Relaxed surfaces of Gd3BiO3 (C2/m)

Miller indices refer to the conventional cell with roughly a = 13.3 Å, b = 4.0 Å, c = 11.9 Å, beta = 118.6°. A slab's termination, or an adsorbate's site, needn't be the most stable one. Unless it was free, the lattice is the bulk crystal's, which may come from another functional.

A (100) slab (8 Bi, 24 Gd and 24 O atoms), relaxed in r2SCAN:
56
Lattice="7.9076 0 0 3.9538 11.8937 0 0 0 25.6059" pbc="T T F"
O 3.954 2.216 7.813
O 7.908 2.216 7.813
Bi 5.93 7.256 8.224
Bi 9.883 7.256 8.224
Gd 3.954 4.439 8.492
Gd 7.907 4.439 8.492
Gd 3.954 9.801 8.525
Gd 7.908 9.801 8.525
Gd 1.976 1.51 8.621
Gd 5.93 1.51 8.621
O 5.93 10.988 8.79
O 9.884 10.988 8.79
O 1.977 3.686 9.221
O 5.931 3.686 9.221
O 3.955 5.032 10.655
O 7.909 5.032 10.655
O 3.955 9.586 10.756
O 7.908 9.586 10.756
Gd 3.955 7.223 11.009
Gd 7.909 7.223 11.009
Gd 5.931 10.738 11.251
Gd 9.885 10.738 11.251
Bi 3.954 1.377 11.369
Bi 7.908 1.377 11.369
Gd 1.978 4.203 11.445
Gd 5.932 4.203 11.445
O 5.932 6.826 12.115
O 9.885 6.826 12.115
O 5.93 10.576 13.491
O 9.884 10.576 13.491
Gd 1.976 1.304 14.161
Gd 5.93 1.304 14.161
Bi 3.954 4.131 14.237
Bi 7.908 4.131 14.237
Gd 5.93 6.664 14.355
Gd 9.884 6.664 14.355
Gd 3.952 10.179 14.597
Gd 7.906 10.179 14.597
O 3.953 7.815 14.85
O 7.907 7.815 14.85
O 3.953 0.476 14.951
O 7.907 0.476 14.951
O 1.977 1.822 16.385
O 5.931 1.822 16.385
O 5.932 6.413 16.816
O 9.886 6.413 16.816
Gd 1.978 3.998 16.985
Gd 5.932 3.998 16.985
Gd 3.954 1.069 17.114
Gd 7.908 1.069 17.114
Gd 3.954 7.601 17.08
Gd 7.907 7.601 17.08
Bi 5.932 10.146 17.382
Bi 9.886 10.146 17.382
O 3.954 3.291 17.793
O 7.908 3.291 17.793

A (10-2) slab (16 Bi, 48 Gd and 48 O atoms), relaxed in r2SCAN:
112
Lattice="7.9076 0 0 -3.9538 23.3908 0 0 0 25.742" pbc="T T F"
O 0 3.329 7.694
O 3.953 3.329 7.694
O -1.96 13.831 7.907
O 1.994 13.831 7.907
Bi 0.005 7.11 8.189
Bi 3.959 7.11 8.189
Bi -1.98 21.927 8.184
Bi 1.974 21.926 8.184
Gd -1.939 16.064 8.3
Gd 2.015 16.064 8.3
Gd 1.977 4.208 8.36
Gd 5.931 4.208 8.36
Gd 1.984 9.728 8.439
Gd 5.937 9.728 8.439
Gd -0.001 1.286 8.549
Gd 3.953 1.286 8.549
Gd -0.011 19.271 8.478
Gd 3.943 19.271 8.478
O 0.007 10.876 8.783
O 3.96 10.876 8.783
Gd 0.018 13.19 8.767
Gd 3.971 13.19 8.767
O -1.99 18.247 9.083
O 1.964 18.247 9.083
O 1.976 2.111 9.194
O 5.929 2.111 9.194
O 0.009 15.586 9.242
O 3.963 15.586 9.242
O 1.981 9.461 10.547
O 5.935 9.461 10.547
O -0.007 19.586 10.66
O 3.947 19.586 10.66
O -0.001 0.781 10.95
O 3.953 0.781 10.95
Gd 0 21.9 10.96
Gd 3.954 21.899 10.96
Gd 1.977 7.222 11.209
Gd 5.931 7.222 11.209
Gd 1.977 1.877 11.439
Gd 5.931 1.877 11.439
Bi 0.001 4.475 11.406
Bi 3.954 4.475 11.406
Gd 0.004 10.285 11.352
Gd 3.958 10.285 11.352
Bi -1.971 13.028 11.461
Bi 1.982 13.028 11.461
Gd -1.982 18.929 11.501
Gd 1.971 18.929 11.501
Gd 0.003 15.635 11.57
Gd 3.957 15.635 11.57
O -1.975 16.716 11.91
O 1.978 16.716 11.91
O 0 8.098 11.978
O 3.954 8.098 11.978
O -1.977 21.501 12.024
O 1.977 21.501 12.023
O 1.977 1.889 13.719
O 5.931 1.89 13.718
O 1.975 6.675 13.832
O 5.929 6.675 13.832
O 0 15.293 13.765
O 3.954 15.293 13.764
Gd 1.982 4.462 14.241
Gd 5.936 4.462 14.241
Gd -0.003 7.756 14.172
Gd 3.951 7.756 14.172
Bi 1.971 10.363 14.281
Bi 5.925 10.363 14.281
Bi 0 18.916 14.336
Bi 3.953 18.916 14.336
Gd -1.977 21.514 14.303
Gd 1.977 21.514 14.303
Gd -0.004 13.106 14.39
Gd 3.95 13.106 14.39
Gd -1.977 16.169 14.533
Gd 1.977 16.168 14.533
Gd 0 1.491 14.782
Gd 3.954 1.491 14.782
O 0.001 22.609 14.792
O 3.954 22.609 14.792
O 0.007 3.805 15.082
O 3.96 3.805 15.082
O -1.981 13.93 15.195
O 1.973 13.93 15.195
O -0.009 7.805 16.5
O 3.945 7.805 16.5
O -1.976 21.28 16.548
O 1.978 21.28 16.548
O 1.99 5.144 16.659
O 5.944 5.144 16.659
Gd -0.018 10.201 16.975
Gd 3.936 10.201 16.975
O -0.007 12.514 16.959
O 3.947 12.514 16.959
Gd 0.001 22.105 17.193
Gd 3.955 22.105 17.193
Gd 0.011 4.119 17.264
Gd 3.965 4.119 17.264
Gd -1.984 13.663 17.303
Gd 1.97 13.663 17.303
Gd 1.939 7.326 17.442
Gd 5.893 7.326 17.442
Gd -1.977 19.183 17.382
Gd 1.977 19.183 17.382
Bi 1.98 1.464 17.558
Bi 5.934 1.464 17.558
Bi -0.005 16.281 17.553
Bi 3.949 16.281 17.553
O 1.96 9.56 17.835
O 5.914 9.56 17.835
O 0.001 20.061 18.048
O 3.954 20.061 18.048

A (20-1) slab (8 Bi, 24 Gd and 24 O atoms), relaxed in r2SCAN:
56
Lattice="7.9076 0 0 1.9769 10.481 0 0 0 27.8471" pbc="T T F"
Bi 3.954 7.995 7.668
Bi 7.908 7.995 7.668
Gd 1.97 1.049 8.408
Gd 5.924 1.049 8.408
Gd 1.976 5.321 9.277
Gd 5.93 5.321 9.277
O 3.954 0.771 9.389
O 7.908 0.771 9.389
O 1.976 2.807 9.769
O 5.93 2.807 9.769
O 3.954 4.889 10.243
O 7.907 4.889 10.243
Gd 1.977 8.973 10.166
Gd 5.931 8.973 10.166
Gd 3.952 2.668 10.933
Gd 7.906 2.668 10.933
O 1.977 6.824 10.878
O 5.931 6.824 10.878
O 3.954 8.937 11.33
O 7.908 8.937 11.33
Gd 3.954 6.567 11.939
Gd 7.908 6.567 11.939
O 3.953 0.888 12.612
O 7.906 0.888 12.612
Gd 3.953 10.26 13.095
Gd 7.907 10.26 13.095
Bi 1.977 4.192 13.345
Bi 5.931 4.192 13.345
Bi 1.977 8.111 14.502
Bi 5.931 8.111 14.502
Gd 3.955 2.043 14.752
Gd 7.908 2.043 14.752
O 1.978 0.934 15.235
O 5.932 0.934 15.235
Gd 3.954 5.736 15.908
Gd 7.908 5.736 15.908
O 3.953 3.366 16.517
O 7.907 3.366 16.517
Gd 3.955 9.635 16.914
Gd 7.909 9.635 16.914
O 1.977 5.479 16.969
O 5.93 5.479 16.969
O 3.954 7.415 17.604
O 7.908 7.415 17.604
Gd 1.977 3.33 17.682
Gd 5.931 3.33 17.682
O 1.977 9.496 18.079
O 5.931 9.496 18.079
O 1.977 1.051 18.458
O 5.931 1.051 18.458
Gd 1.978 6.982 18.57
Gd 5.932 6.982 18.57
Gd 3.961 0.773 19.439
Gd 7.914 0.773 19.439
Bi 3.954 4.308 20.179
Bi 7.908 4.308 20.179
